Relaxed surfaces of CaGe4O9 (C2)

Miller indices refer to the conventional cell with roughly a = 7.2 Å, b = 11.1 Å, c = 4.7 Å, beta = 116.0°. A slab's termination, or an adsorbate's site, needn't be the most stable one. Unless it was free, the lattice is the bulk crystal's, which may come from another functional.

A (100) slab (4 Ca, 16 Ge and 36 O atoms), relaxed in r2SCAN:
56
Lattice="4.7151 0 0 0 11.1192 0 0 0 28.5853" pbc="T T F"
O 4.709 8.68 7.447
O 4.087 5.697 8.189
Ge 3.852 7.36 8.262
O 2.462 10.321 8.368
O 2.165 7.653 8.63
Ge 1.132 9.172 8.725
O 1.658 3.121 9.258
Ca 1.39 5.277 9.283
O 0.325 10.457 9.743
Ge 3.313 10.713 9.83
O 0.033 7.815 9.866
Ge 2.206 2.558 10.74
O 3.157 1.023 10.796
O 2.771 9.491 11.045
Ge 3.788 8.083 11.332
O 3.298 3.79 11.449
O 2.836 6.655 11.446
O 0.904 4.905 11.738
O 0.955 2.172 11.948
O 0.191 8.647 12.546
Ge 2.325 5.412 12.643
Ge 4.664 3.591 12.698
Ca 0.003 0.214 12.809
O 3.706 2.155 13.513
O 3.68 4.906 13.657
O 1.669 6.479 13.983
O 1.23 3.741 14.077
Ge 0.822 7.999 14.09
Ge 2.305 2.439 14.496
O 1.897 9.301 14.509
O 1.458 0.919 14.603
O 4.162 10.466 14.928
O 4.136 7.714 15.072
Ca 3.124 5.774 15.777
Ge 3.178 9.15 15.887
Ge 0.802 10.972 15.942
O 2.936 3.087 16.039
O 2.172 7.732 16.637
O 2.223 10.465 16.847
O 0.291 1.095 17.139
O 4.544 9.35 17.136
Ge 4.054 2.523 17.253
O 0.356 3.932 17.541
O 4.685 6.583 17.789
Ge 0.921 8.117 17.846
O 3.094 2.256 18.72
O 2.802 4.897 18.842
Ge 4.53 5.153 18.755
O 1.469 8.681 19.327
Ca 1.737 10.837 19.302
Ge 1.995 3.613 19.86
O 0.962 2.093 19.956
O 0.665 4.762 20.218
Ge 3.99 1.801 20.323
O 3.755 0.137 20.397
O 3.133 3.12 21.138

A (110) slab (4 Ca, 16 Ge and 36 O atoms), relaxed in r2SCAN with the first 20 atoms held:
56
Lattice="6.6254 0 0 -2.2604 9.1553 0 0 0 26.2044" pbc="T T F"
O 3.368 4.052 11.231
O 2.238 8.63 11.231
O 1.346 1.824 11.288
O 0.216 6.402 11.288
Ge 2.318 2.988 12.173
Ge 1.187 7.565 12.173
Ca 0.014 0.004 12.515
Ca -1.116 4.581 12.515
O 1.179 4.059 12.951
O 0.049 8.637 12.951
O 3.48 2.087 13.102
O 2.349 6.665 13.102
O 4.716 0.088 14.103
O 1.139 1.37 14.127
O 3.585 4.666 14.103
O 0.008 5.947 14.127
Ge 2.94 0.726 14.268
Ge 1.809 5.303 14.268
O 5.651 3.124 14.624
O 4.52 7.702 14.624
O -1.499 9.107 8.041
O 4.306 3.734 8.513
O -0.533 6.661 8.474
O 0.671 2.522 8.574
O 2.828 8.051 8.643
O 1.797 5.145 8.993
Ge 4.636 7.699 9.022
O 3.023 1.039 9.135
Ge 5.747 2.961 9.205
Ge 1.282 1.004 9.409
Ge 4.416 0.16 9.592
Ge 3.382 4.792 9.604
Ge 0.287 5.714 9.641
O 5.406 1.531 10.145
O 4.132 6.27 10.091
O -0.464 4.247 10.352
O -1.461 8.686 10.465
Ge 0.557 2.607 15.24
Ge 4.002 3.368 15.202
Ge 2.933 8.034 15.223
Ge -0.646 7.081 15.302
O 1.525 4.022 15.581
O 3.305 1.816 15.73
O 0.501 8.376 15.72
O 2.442 6.392 15.798
O -1.257 6.377 16.83
O 0.314 2.084 16.91
O 3.924 4.045 16.902
O 3.305 8.58 16.855
Ge 3.699 5.794 17.147
Ge 6.294 0.719 17.897
Ca 2.712 2.084 17.927
Ca 1.387 8.002 18.087
O 2.805 6.259 18.504
O 1.23 0.36 18.586
O 4.706 0.983 18.629

A (130) slab (4 Ca, 16 Ge and 36 O atoms), relaxed in r2SCAN with the first 20 atoms held:
56
Lattice="4.7151 0 0 0.0493 11.1847 0 0 0 27.935" pbc="T T F"
O 0.396 3.104 11.788
Ge 3.982 10.875 12.296
Ge 1.588 1.785 12.372
O 1.728 7.733 12.365
Ca 3.176 5.623 12.563
O 2.633 3.228 13.015
O 2.78 0.613 13.215
O 0.049 9.924 13.564
Ge 0.831 8.35 13.743
O 0.544 1.609 13.942
O 4.233 7.225 13.993
Ge 3.946 2.757 14.07
O 4.625 4.384 14.284
O 2.119 6.045 14.669
O 1.984 8.675 15.004
Ge 0.806 5.261 15.512
O 3.267 2.119 15.581
Ge 3.176 7.355 15.588
Ca 0 0.008 15.779
O 4.221 8.799 16.231
O 2.05 1.067 7.727
O 2.124 4.013 8.093
O 4.082 6.119 8.326
Ge 1.665 2.413 8.627
O 4.672 2.509 8.987
Ge 2.7 5.364 9.044
O 3.313 8.549 8.987
Ca 2.35 10.546 9.041
Ge 4.675 7.465 9.431
O 1.532 6.464 9.767
O 0.97 8.902 9.916
O 2.489 1.927 10.446
Ge 3.979 2.924 10.521
O 3.272 4.533 10.516
Ge 2.448 8.27 10.758
O 3.854 7.158 11.017
O 3.028 9.971 11.175
O 0.48 0.563 11.433
O 4.394 6.226 16.424
O 1.578 4.272 16.719
Ge 2.29 2.707 16.913
O 0.948 1.621 17.211
O 2.251 7.369 17.331
Ge 0.781 8.418 17.342
O 1.482 10.059 17.37
O 3.742 0.217 18.283
O 3.312 2.804 18.288
O 0.087 7.822 18.822
Ge 0.096 1.652 18.868
Ge 2.321 10.606 18.85
Ge 3.097 7.496 19.077
O 1.285 0.523 19.737
O 2.538 9.067 19.678
O 2.763 6.102 19.938
O 0.41 2.984 19.961
Ca 2.586 3.95 20.052

A (20-1) slab (3 Ca, 12 Ge and 27 O atoms), relaxed in r2SCAN with the first 16 atoms held:
42
Lattice="7.1521 0 0 -1.4913 6.9949 0 0 0 25.0239" pbc="T T F"
O 0.26 5.893 10.734
O 2.258 4.032 10.9
Ge 3.784 4.834 11.196
O 4.25 6.493 11.492
O 3.504 1.064 11.659
Ge 0.602 5.773 12.442
O 4.263 3.846 12.591
O 6.071 1.696 12.751
Ge 4.785 0.344 12.891
Ca 2.075 2.537 12.891
O 0.091 4.142 12.891
O 2.239 5.798 13.031
O 1.25 0.123 13.191
Ge 5.754 3.302 13.34
O 3.813 1.446 14.124
O 4.32 6.579 14.29
O -0.29 2.168 7.701
O 2.198 3.807 8.292
Ge 1.225 2.414 8.535
O -0.26 4.836 8.508
O 2.073 0.96 8.994
Ge 5.973 3.245 9.073
O 4.87 1.82 9.223
O 2.537 6.213 9.346
Ca 5.606 6.642 9.439
Ge 1.304 4.89 9.503
Ge 3.626 0.84 9.907
O 4.871 4.468 9.852
O 0.255 2.784 10.078
Ge 0.182 0.376 14.619
O 0.705 2.048 14.832
O 5.599 3.822 15
O 1.218 4.423 15.284
Ca 3.521 4.777 15.655
Ge 4.107 1.431 15.937
Ge -0.203 3.094 16.002
O -0.756 6.556 16.071
O 5.876 1.583 16.344
Ge 0.669 5.63 16.406
O 3.245 2.752 16.536
O 2.127 6.697 16.535
O -0.067 4.251 17.39
